Relaxed surfaces of Co2Te3O8 (C2/c)

Miller indices refer to the conventional cell with roughly a = 12.7 Å, b = 5.2 Å, c = 11.6 Å, beta = 98.9°. A slab's termination, or an adsorbate's site, needn't be the most stable one. Unless it was free, the lattice is the bulk crystal's, which may come from another functional.

A (111) slab with H2O added as an adsorbate (16 Co, 2 H, 65 O and 24 Te atoms), relaxed in r2SCAN with the first 54 atoms held:
107
Lattice="12.6839 0 0 -0.2741 13.7574 0 0 0 22.0763" pbc="T T F"
Te 4.879 5.304 5.864
O 6.177 6.852 5.907
Te 4.742 12.182 5.864
O 6.04 13.731 5.907
O 3.438 3.597 5.98
O 3.301 10.476 5.98
O 3.424 6.466 6.129
O 3.287 13.345 6.129
Co 3.63 1.52 6.258
Co 3.493 8.399 6.258
O 11.678 1.417 6.39
O 11.541 8.296 6.39
O 7.867 2.101 6.523
O 7.73 8.98 6.523
O 1.751 1.922 6.758
O 1.614 8.801 6.758
Co 9.852 1.662 6.885
Co 9.715 8.541 6.885
Te 1.816 3.825 7.053
Te 1.679 10.704 7.053
O 5.108 1.91 7.424
O 4.971 8.789 7.424
Te 6.741 0.933 7.528
Te 6.604 7.812 7.528
O 5.368 4.924 7.636
O 5.231 11.803 7.637
Te 8.033 4.103 7.703
O 9.078 6.851 7.681
Te 7.895 10.982 7.703
O 8.941 13.73 7.681
O 9.799 3.432 7.754
O 9.662 10.311 7.754
Te 0.021 1.142 7.919
Te -0.116 8.021 7.919
O 0.181 3.033 8.436
O 0.044 9.912 8.436
O 2.784 3.807 8.663
O 2.647 10.685 8.663
Co 4.83 3.387 8.787
Co 4.693 10.266 8.787
O 7.166 2.877 8.904
O 7.029 9.755 8.904
O 11.085 1.341 9.074
O 10.948 8.22 9.074
Co 11.03 3.528 9.348
Co 10.893 10.407 9.348
O 8.29 5.057 9.403
O 11.075 5.528 9.394
O 8.153 11.935 9.403
O 10.938 12.407 9.394
Te 9.604 6.677 9.495
Te 9.467 13.556 9.495
Te 2.943 0.202 10.082
Te 2.806 7.08 10.082
O 1.48 1.358 10.186
O 4.272 1.823 10.172
Co 1.52 3.356 10.234
O 1.331 8.227 10.188
O 4.113 8.694 10.17
Co 1.379 10.226 10.225
O 1.448 5.538 10.503
O 1.32 12.42 10.499
O 5.398 4.01 10.688
O 5.236 10.87 10.667
Co 7.732 3.472 10.794
Co 7.565 10.383 10.778
O 9.76 3.054 10.906
O 9.622 9.946 10.913
O 12.365 3.838 11.144
O 12.225 10.724 11.138
Te 12.531 5.71 11.674
Te 12.384 12.62 11.658
O 2.774 3.458 11.819
O 2.6 10.322 11.817
O 3.464 0.031 11.896
O 7.165 1.924 11.928
Te 4.532 2.764 11.871
O 3.34 6.895 11.89
Te 4.369 9.649 11.874
O 6.994 8.882 11.954
Te 5.657 12.821 12.044
Te 5.87 5.92 12.075
O 7.295 11.85 12.138
O 7.498 4.937 12.176
Te 10.703 3.018 12.532
Te 10.612 9.93 12.506
Co 2.722 5.217 12.698
Co 2.554 12.091 12.685
O 10.661 11.833 12.808
O 10.747 4.91 12.854
O 4.532 11.639 13.044
O 4.726 4.782 13.094
O 0.887 5.436 13.195
O 0.728 12.339 13.184
O 9.063 7.453 13.335
Co 8.774 12.226 13.31
Co 8.934 5.479 13.413
O 9.107 0.371 13.461
O 9.095 3.128 13.609
O 8.971 10.193 13.591
O 6.344 0.007 13.664
Te 7.668 1.559 13.706
O 6.34 6.876 13.708
Te 7.589 8.545 13.7
H 7.106 5.751 14.951
O 7.955 5.343 15.239
H 7.768 4.43 15.478

A (111) slab with H2O added as an adsorbate (16 Co, 2 H, 65 O and 24 Te atoms), relaxed in r2SCAN with the first 54 atoms held:
107
Lattice="12.6839 0 0 -0.2741 13.7574 0 0 0 22.0763" pbc="T T F"
Te 4.879 5.304 5.864
O 6.177 6.852 5.907
Te 4.742 12.182 5.864
O 6.04 13.731 5.907
O 3.438 3.597 5.98
O 3.301 10.476 5.98
O 3.424 6.466 6.129
O 3.287 13.345 6.129
Co 3.63 1.52 6.258
Co 3.493 8.399 6.258
O 11.678 1.417 6.39
O 11.541 8.296 6.39
O 7.867 2.101 6.523
O 7.73 8.98 6.523
O 1.751 1.922 6.758
O 1.614 8.801 6.758
Co 9.852 1.662 6.885
Co 9.715 8.541 6.885
Te 1.816 3.825 7.053
Te 1.679 10.704 7.053
O 5.108 1.91 7.424
O 4.971 8.789 7.424
Te 6.741 0.933 7.528
Te 6.604 7.812 7.528
O 5.368 4.924 7.636
O 5.231 11.803 7.637
Te 8.033 4.103 7.703
O 9.078 6.851 7.681
Te 7.895 10.982 7.703
O 8.941 13.73 7.681
O 9.799 3.432 7.754
O 9.662 10.311 7.754
Te 0.021 1.142 7.919
Te -0.116 8.021 7.919
O 0.181 3.033 8.436
O 0.044 9.912 8.436
O 2.784 3.807 8.663
O 2.647 10.685 8.663
Co 4.83 3.387 8.787
Co 4.693 10.266 8.787
O 7.166 2.877 8.904
O 7.029 9.755 8.904
O 11.085 1.341 9.074
O 10.948 8.22 9.074
Co 11.03 3.528 9.348
Co 10.893 10.407 9.348
O 8.29 5.057 9.403
O 11.075 5.528 9.394
O 8.153 11.935 9.403
O 10.938 12.407 9.394
Te 9.604 6.677 9.495
Te 9.467 13.556 9.495
Te 2.943 0.202 10.082
Te 2.806 7.08 10.082
O 1.479 1.358 10.186
O 4.271 1.824 10.176
Co 1.523 3.354 10.232
O 1.329 8.224 10.182
O 4.111 8.694 10.168
Co 1.376 10.225 10.224
O 1.448 5.535 10.502
O 1.322 12.419 10.502
O 5.416 4 10.688
O 5.227 10.872 10.665
Co 7.725 3.474 10.799
Co 7.565 10.386 10.777
O 9.752 3.05 10.915
O 9.619 9.945 10.913
O 12.363 3.838 11.134
O 12.224 10.721 11.134
Te 12.528 5.715 11.663
Te 12.38 12.615 11.658
O 2.776 3.463 11.816
O 2.595 10.317 11.818
O 3.462 0.029 11.896
Te 4.535 2.769 11.873
O 3.333 6.902 11.892
Te 4.365 9.648 11.874
O 7.174 1.937 11.956
O 6.988 8.895 11.951
Te 5.651 12.818 12.041
Te 5.878 5.927 12.089
O 7.29 11.851 12.134
O 7.515 4.944 12.186
Te 10.723 3.021 12.52
Te 10.598 9.928 12.512
Co 2.719 5.221 12.696
Co 2.548 12.089 12.681
O 10.744 4.917 12.829
O 10.661 11.834 12.804
O 4.528 11.636 13.041
O 4.719 4.79 13.086
O 0.876 5.434 13.19
O 0.724 12.334 13.185
O 9.076 7.502 13.336
Co 8.769 12.216 13.313
Co 8.915 5.56 13.38
O 9.099 0.352 13.472
O 8.966 10.205 13.597
O 6.333 0.001 13.666
Te 7.661 1.536 13.729
O 9.14 3.084 13.656
O 6.391 6.877 13.692
Te 7.559 8.546 13.702
H 9.199 4.097 15.135
O 9.015 5.031 15.382
H 9.809 5.368 15.811

A (111) slab with NH3 added as an adsorbate (16 Co, 3 H, 1 N, 64 O and 24 Te atoms), relaxed in r2SCAN with the first 54 atoms held:
108
Lattice="12.6839 0 0 -0.2741 13.7574 0 0 0 22.0763" pbc="T T F"
Te 4.879 5.304 5.864
O 6.177 6.852 5.907
Te 4.742 12.182 5.864
O 6.04 13.731 5.907
O 3.438 3.597 5.98
O 3.301 10.476 5.98
O 3.424 6.466 6.129
O 3.287 13.345 6.129
Co 3.63 1.52 6.258
Co 3.493 8.399 6.258
O 11.678 1.417 6.39
O 11.541 8.296 6.39
O 7.867 2.101 6.523
O 7.73 8.98 6.523
O 1.751 1.922 6.758
O 1.614 8.801 6.758
Co 9.852 1.662 6.885
Co 9.715 8.541 6.885
Te 1.816 3.825 7.053
Te 1.679 10.704 7.053
O 5.108 1.91 7.424
O 4.971 8.789 7.424
Te 6.741 0.933 7.528
Te 6.604 7.812 7.528
O 5.368 4.924 7.636
O 5.231 11.803 7.637
Te 8.033 4.103 7.703
O 9.078 6.851 7.681
Te 7.895 10.982 7.703
O 8.941 13.73 7.681
O 9.799 3.432 7.754
O 9.662 10.311 7.754
Te 0.021 1.142 7.919
Te -0.116 8.021 7.919
O 0.181 3.033 8.436
O 0.044 9.912 8.436
O 2.784 3.807 8.663
O 2.647 10.685 8.663
Co 4.83 3.387 8.787
Co 4.693 10.266 8.787
O 7.166 2.877 8.904
O 7.029 9.755 8.904
O 11.085 1.341 9.074
O 10.948 8.22 9.074
Co 11.03 3.528 9.348
Co 10.893 10.407 9.348
O 8.29 5.057 9.403
O 11.075 5.528 9.394
O 8.153 11.935 9.403
O 10.938 12.407 9.394
Te 9.604 6.677 9.495
Te 9.467 13.556 9.495
Te 2.943 0.202 10.082
Te 2.806 7.08 10.082
O 1.483 1.364 10.225
O 4.268 1.822 10.187
Co 1.521 3.354 10.236
O 1.339 8.235 10.222
O 4.073 8.733 10.182
Co 1.4 10.25 10.253
O 1.268 12.446 10.384
O 1.453 5.534 10.499
O 5.259 10.888 10.649
O 5.382 4.014 10.671
Co 7.712 3.507 10.786
Co 7.603 10.362 10.782
O 9.758 3.08 10.914
O 9.639 9.941 10.912
O 12.23 10.74 11.132
O 12.362 3.843 11.151
Te 12.388 12.654 11.581
Te 12.529 5.735 11.661
O 2.755 3.446 11.835
O 7.181 1.957 11.922
Te 4.527 2.785 11.871
O 3.345 6.881 11.889
O 7.053 8.846 11.948
Te 4.364 9.709 11.887
O 2.623 10.451 11.866
O 3.228 13.707 11.878
Te 5.699 12.806 11.98
Te 5.805 5.968 12.064
O 7.37 11.898 12.081
O 7.438 4.981 12.156
Te 10.721 3.054 12.526
Te 10.615 9.962 12.518
Co 2.702 5.213 12.698
O 10.792 4.952 12.836
O 10.644 11.86 12.796
O 4.711 11.58 13.043
Co 2.572 12.148 12.957
O 4.69 4.786 13.067
O 0.685 12.418 13.138
O 0.874 5.461 13.191
Co 8.914 5.365 13.322
Co 8.786 12.246 13.316
O 9.102 0.421 13.485
O 8.992 7.295 13.466
O 6.329 0.035 13.632
O 9.092 3.278 13.601
O 8.981 10.167 13.601
Te 7.643 1.584 13.701
O 6.237 6.923 13.683
Te 7.547 8.474 13.717
H 3.985 13.212 14.84
N 3.046 12.824 14.882
H 2.4 13.546 15.181
H 3.049 12.103 15.594

A (111) slab (16 Co, 64 O and 24 Te atoms), relaxed in r2SCAN with the first 54 atoms held:
104
Lattice="12.6839 0 0 -0.2741 13.7574 0 0 0 22.0763" pbc="T T F"
Te 4.879 5.304 5.864
O 6.177 6.852 5.907
Te 4.742 12.182 5.864
O 6.04 13.731 5.907
O 3.438 3.597 5.98
O 3.301 10.476 5.98
O 3.424 6.466 6.129
O 3.287 13.345 6.129
Co 3.63 1.52 6.258
Co 3.493 8.399 6.258
O 11.678 1.417 6.39
O 11.541 8.296 6.39
O 7.867 2.101 6.523
O 7.73 8.98 6.523
O 1.751 1.922 6.758
O 1.614 8.801 6.758
Co 9.852 1.662 6.885
Co 9.715 8.541 6.885
Te 1.816 3.825 7.053
Te 1.679 10.704 7.053
O 5.108 1.91 7.424
O 4.971 8.789 7.424
Te 6.741 0.933 7.528
Te 6.604 7.812 7.528
O 5.368 4.924 7.636
O 5.231 11.803 7.637
Te 8.033 4.103 7.703
O 9.078 6.851 7.681
Te 7.895 10.982 7.703
O 8.941 13.73 7.681
O 9.799 3.432 7.754
O 9.662 10.311 7.754
Te 0.021 1.142 7.919
Te -0.116 8.021 7.919
O 0.181 3.033 8.436
O 0.044 9.912 8.436
O 2.784 3.807 8.663
O 2.647 10.685 8.663
Co 4.83 3.387 8.787
Co 4.693 10.266 8.787
O 7.166 2.877 8.904
O 7.029 9.755 8.904
O 11.085 1.341 9.074
O 10.948 8.22 9.074
Co 11.03 3.528 9.348
Co 10.893 10.407 9.348
O 8.29 5.057 9.403
O 11.075 5.528 9.394
O 8.153 11.935 9.403
O 10.938 12.407 9.394
Te 9.604 6.677 9.495
Te 9.467 13.556 9.495
Te 2.943 0.202 10.082
Te 2.806 7.08 10.082
O 1.472 1.35 10.188
O 4.258 1.821 10.173
Co 1.518 3.35 10.23
O 1.335 8.229 10.186
O 4.119 8.701 10.173
Co 1.38 10.229 10.229
O 1.461 5.537 10.501
O 1.323 12.415 10.5
O 5.382 4.002 10.671
O 5.246 10.878 10.674
Co 7.719 3.49 10.789
Co 7.58 10.369 10.79
O 9.765 3.073 10.914
O 9.627 9.951 10.914
O 12.366 3.845 11.141
O 12.228 10.725 11.14
Te 12.528 5.736 11.66
Te 12.391 12.616 11.659
O 2.75 3.446 11.824
O 2.61 10.326 11.822
O 3.468 0.026 11.894
O 7.182 1.952 11.938
Te 4.516 2.775 11.872
O 3.333 6.906 11.894
O 7.045 8.834 11.944
Te 4.376 9.653 11.873
Te 5.81 5.947 12.054
Te 5.67 12.824 12.051
O 7.442 4.967 12.154
O 7.304 11.847 12.154
Te 10.735 3.051 12.523
Te 10.598 9.932 12.522
Co 2.7 5.216 12.695
Co 2.561 12.094 12.694
O 10.8 4.953 12.823
O 10.66 11.834 12.821
O 4.683 4.778 13.057
O 4.544 11.656 13.055
O 0.873 5.459 13.187
O 0.733 12.338 13.187
Co 8.921 5.356 13.319
Co 8.782 12.236 13.32
O 8.991 7.288 13.447
O 9.124 0.411 13.452
O 9.111 3.279 13.597
O 8.975 10.158 13.598
O 6.37 0.027 13.67
Te 7.669 1.575 13.712
O 6.238 6.904 13.674
Te 7.538 8.454 13.715

A (111) slab (16 Co, 64 O and 24 Te atoms), relaxed in HSE06+D4 with the first 54 atoms held:
104
Lattice="12.6839 0 0 -0.2741 13.7574 0 0 0 22.0763" pbc="T T F"
Te 4.879 5.304 5.864
O 6.177 6.852 5.907
Te 4.742 12.182 5.864
O 6.04 13.731 5.907
O 3.438 3.597 5.98
O 3.301 10.476 5.98
O 3.424 6.466 6.129
O 3.287 13.345 6.129
Co 3.63 1.52 6.258
Co 3.493 8.399 6.258
O 11.678 1.417 6.39
O 11.541 8.296 6.39
O 7.867 2.101 6.523
O 7.73 8.98 6.523
O 1.751 1.922 6.758
O 1.614 8.801 6.758
Co 9.852 1.662 6.885
Co 9.715 8.541 6.885
Te 1.816 3.825 7.053
Te 1.679 10.704 7.053
O 5.108 1.91 7.424
O 4.971 8.789 7.424
Te 6.741 0.933 7.528
Te 6.604 7.812 7.528
O 5.368 4.924 7.636
O 5.231 11.803 7.637
Te 8.033 4.103 7.703
O 9.078 6.851 7.681
Te 7.895 10.982 7.703
O 8.941 13.73 7.681
O 9.799 3.432 7.754
O 9.662 10.311 7.754
Te 0.021 1.142 7.919
Te -0.116 8.021 7.919
O 0.181 3.033 8.436
O 0.044 9.912 8.436
O 2.784 3.807 8.663
O 2.647 10.685 8.663
Co 4.83 3.387 8.787
Co 4.693 10.266 8.787
O 7.166 2.877 8.904
O 7.029 9.755 8.904
O 11.085 1.341 9.074
O 10.948 8.22 9.074
Co 11.03 3.528 9.348
Co 10.893 10.407 9.348
O 8.29 5.057 9.403
O 11.075 5.528 9.394
O 8.153 11.935 9.403
O 10.938 12.407 9.394
Te 9.604 6.677 9.495
Te 9.467 13.556 9.495
Te 2.943 0.202 10.082
Te 2.806 7.08 10.082
O 1.477 1.334 10.167
O 4.243 1.817 10.176
Co 1.52 3.34 10.228
O 1.34 8.213 10.167
O 4.106 8.696 10.176
Co 1.383 10.219 10.228
O 1.458 5.552 10.484
O 1.321 12.431 10.484
O 5.363 4.007 10.675
O 5.226 10.886 10.676
Co 7.72 3.478 10.782
Co 7.582 10.357 10.782
O 9.766 3.058 10.914
O 9.629 9.937 10.914
O 12.371 3.846 11.147
O 12.234 10.725 11.147
Te 12.54 5.718 11.632
Te 12.403 12.597 11.632
Te 4.511 2.776 11.849
O 2.763 3.447 11.822
Te 4.374 9.654 11.849
O 2.626 10.326 11.822
O 3.468 0.032 11.878
O 7.164 1.931 11.917
O 3.331 6.911 11.878
O 7.027 8.81 11.917
Te 5.81 5.93 12.045
Te 5.673 12.808 12.045
O 7.43 4.969 12.138
O 7.293 11.848 12.138
Te 10.713 3.063 12.515
Te 10.576 9.942 12.515
Co 2.71 5.221 12.708
Co 2.573 12.1 12.708
O 10.781 4.947 12.787
O 10.644 11.826 12.787
O 4.703 4.773 13.053
O 4.566 11.652 13.053
O 0.864 5.466 13.162
O 0.727 12.344 13.162
Co 8.913 5.382 13.305
Co 8.776 12.261 13.305
O 9.114 0.442 13.439
O 8.977 7.32 13.439
O 6.386 0.019 13.643
O 9.089 3.261 13.566
O 6.249 6.898 13.643
O 8.952 10.139 13.566
Te 7.657 1.582 13.677
Te 7.52 8.46 13.677

A (111) slab with H2O added as an adsorbate (16 Co, 2 H, 65 O and 24 Te atoms), relaxed in HSE06+D4 with the first 54 atoms held:
107
Lattice="12.6839 0 0 -0.2741 13.7574 0 0 0 22.0763" pbc="T T F"
Te 4.879 5.304 5.864
O 6.177 6.852 5.907
Te 4.742 12.182 5.864
O 6.04 13.731 5.907
O 3.438 3.597 5.98
O 3.301 10.476 5.98
O 3.424 6.466 6.129
O 3.287 13.345 6.129
Co 3.63 1.52 6.258
Co 3.493 8.399 6.258
O 11.678 1.417 6.39
O 11.541 8.296 6.39
O 7.867 2.101 6.523
O 7.73 8.98 6.523
O 1.751 1.922 6.758
O 1.614 8.801 6.758
Co 9.852 1.662 6.885
Co 9.715 8.541 6.885
Te 1.816 3.825 7.053
Te 1.679 10.704 7.053
O 5.108 1.91 7.424
O 4.971 8.789 7.424
Te 6.741 0.933 7.528
Te 6.604 7.812 7.528
O 5.368 4.924 7.636
O 5.231 11.803 7.637
Te 8.033 4.103 7.703
O 9.078 6.851 7.681
Te 7.895 10.982 7.703
O 8.941 13.73 7.681
O 9.799 3.432 7.754
O 9.662 10.311 7.754
Te 0.021 1.142 7.919
Te -0.116 8.021 7.919
O 0.181 3.033 8.436
O 0.044 9.912 8.436
O 2.784 3.807 8.663
O 2.647 10.685 8.663
Co 4.83 3.387 8.787
Co 4.693 10.266 8.787
O 7.166 2.877 8.904
O 7.029 9.755 8.904
O 11.085 1.341 9.074
O 10.948 8.22 9.074
Co 11.03 3.528 9.348
Co 10.893 10.407 9.348
O 8.29 5.057 9.403
O 11.075 5.528 9.394
O 8.153 11.935 9.403
O 10.938 12.407 9.394
Te 9.604 6.677 9.495
Te 9.467 13.556 9.495
Te 2.943 0.202 10.082
Te 2.806 7.08 10.082
O 1.482 1.338 10.166
O 4.254 1.818 10.177
Co 1.523 3.344 10.235
O 1.334 8.207 10.172
O 4.093 8.69 10.175
Co 1.382 10.214 10.226
O 1.45 5.548 10.491
O 1.319 12.43 10.484
O 5.375 4.014 10.692
O 5.211 10.876 10.67
Co 7.74 3.463 10.786
Co 7.572 10.372 10.768
O 9.77 3.038 10.907
O 9.628 9.929 10.91
O 12.227 10.723 11.142
O 12.371 3.839 11.15
Te 12.544 5.697 11.647
Te 12.393 12.602 11.628
O 2.783 3.448 11.824
O 2.609 10.318 11.82
O 3.462 0.031 11.878
O 7.158 1.902 11.899
Te 4.526 2.763 11.851
O 3.345 6.89 11.87
O 6.978 8.86 11.923
Te 4.362 9.651 11.854
Te 5.657 12.803 12.03
Te 5.864 5.902 12.057
O 7.282 11.85 12.121
O 7.483 4.944 12.152
Te 10.694 3.025 12.523
Te 10.596 9.936 12.495
Co 2.73 5.216 12.708
Co 2.559 12.093 12.696
O 10.748 4.901 12.828
O 10.652 11.822 12.774
O 4.549 11.634 13.033
O 4.744 4.773 13.082
O 0.88 5.452 13.17
O 0.717 12.35 13.158
O 9.056 7.463 13.285
Co 8.771 12.238 13.29
O 9.102 0.391 13.442
Co 8.933 5.486 13.384
O 6.358 0.003 13.627
O 9.082 3.116 13.571
Te 7.582 8.533 13.648
O 8.956 10.174 13.555
Te 7.662 1.554 13.661
O 6.348 6.872 13.668
H 7.092 5.765 14.912
O 7.931 5.347 15.206
H 7.734 4.438 15.443

A (111) slab with NH3 added as an adsorbate (16 Co, 3 H, 1 N, 64 O and 24 Te atoms), relaxed in HSE06+D4 with the first 54 atoms held:
108
Lattice="12.6839 0 0 -0.2741 13.7574 0 0 0 22.0763" pbc="T T F"
Te 4.879 5.304 5.864
O 6.177 6.852 5.907
Te 4.742 12.182 5.864
O 6.04 13.731 5.907
O 3.438 3.597 5.98
O 3.301 10.476 5.98
O 3.424 6.466 6.129
O 3.287 13.345 6.129
Co 3.63 1.52 6.258
Co 3.493 8.399 6.258
O 11.678 1.417 6.39
O 11.541 8.296 6.39
O 7.867 2.101 6.523
O 7.73 8.98 6.523
O 1.751 1.922 6.758
O 1.614 8.801 6.758
Co 9.852 1.662 6.885
Co 9.715 8.541 6.885
Te 1.816 3.825 7.053
Te 1.679 10.704 7.053
O 5.108 1.91 7.424
O 4.971 8.789 7.424
Te 6.741 0.933 7.528
Te 6.604 7.812 7.528
O 5.368 4.924 7.636
O 5.231 11.803 7.637
Te 8.033 4.103 7.703
O 9.078 6.851 7.681
Te 7.895 10.982 7.703
O 8.941 13.73 7.681
O 9.799 3.432 7.754
O 9.662 10.311 7.754
Te 0.021 1.142 7.919
Te -0.116 8.021 7.919
O 0.181 3.033 8.436
O 0.044 9.912 8.436
O 2.784 3.807 8.663
O 2.647 10.685 8.663
Co 4.83 3.387 8.787
Co 4.693 10.266 8.787
O 7.166 2.877 8.904
O 7.029 9.755 8.904
O 11.085 1.341 9.074
O 10.948 8.22 9.074
Co 11.03 3.528 9.348
Co 10.893 10.407 9.348
O 8.29 5.057 9.403
O 11.075 5.528 9.394
O 8.153 11.935 9.403
O 10.938 12.407 9.394
Te 9.604 6.677 9.495
Te 9.467 13.556 9.495
Te 2.943 0.202 10.082
Te 2.806 7.08 10.082
O 1.484 1.343 10.205
O 4.248 1.817 10.19
Co 1.523 3.342 10.236
O 1.338 8.212 10.201
O 4.052 8.726 10.189
Co 1.404 10.235 10.255
O 1.277 12.452 10.388
O 1.448 5.541 10.483
O 5.364 4.013 10.675
O 5.243 10.885 10.653
Co 7.715 3.495 10.778
Co 7.607 10.352 10.775
O 9.762 3.06 10.914
O 9.645 9.924 10.913
O 12.231 10.743 11.138
O 12.362 3.842 11.156
Te 12.538 5.715 11.633
Te 12.397 12.638 11.56
O 2.765 3.438 11.836
O 7.171 1.926 11.89
Te 4.521 2.783 11.85
O 3.341 6.877 11.87
O 7.047 8.817 11.919
Te 4.363 9.706 11.869
O 2.634 10.433 11.87
O 3.225 13.717 11.859
Te 5.697 12.787 11.969
O 7.427 4.982 12.142
Te 5.806 5.95 12.054
O 7.357 11.901 12.067
Te 10.703 3.059 12.516
Te 10.603 9.971 12.507
Co 2.708 5.211 12.707
O 10.779 4.939 12.805
O 10.636 11.853 12.764
Co 2.573 12.153 12.942
O 4.723 11.568 13.025
O 4.708 4.777 13.058
O 0.675 12.433 13.116
O 0.864 5.469 13.166
Co 8.91 5.382 13.305
Co 8.784 12.264 13.298
O 9.089 0.444 13.48
O 8.988 7.319 13.457
O 6.335 0.027 13.597
O 9.074 3.254 13.566
O 8.969 10.149 13.566
Te 7.628 1.582 13.659
O 6.252 6.917 13.65
Te 7.538 8.471 13.676
H 4.014 13.209 14.814
N 3.071 12.836 14.87
H 2.438 13.57 15.164
H 3.066 12.124 15.588
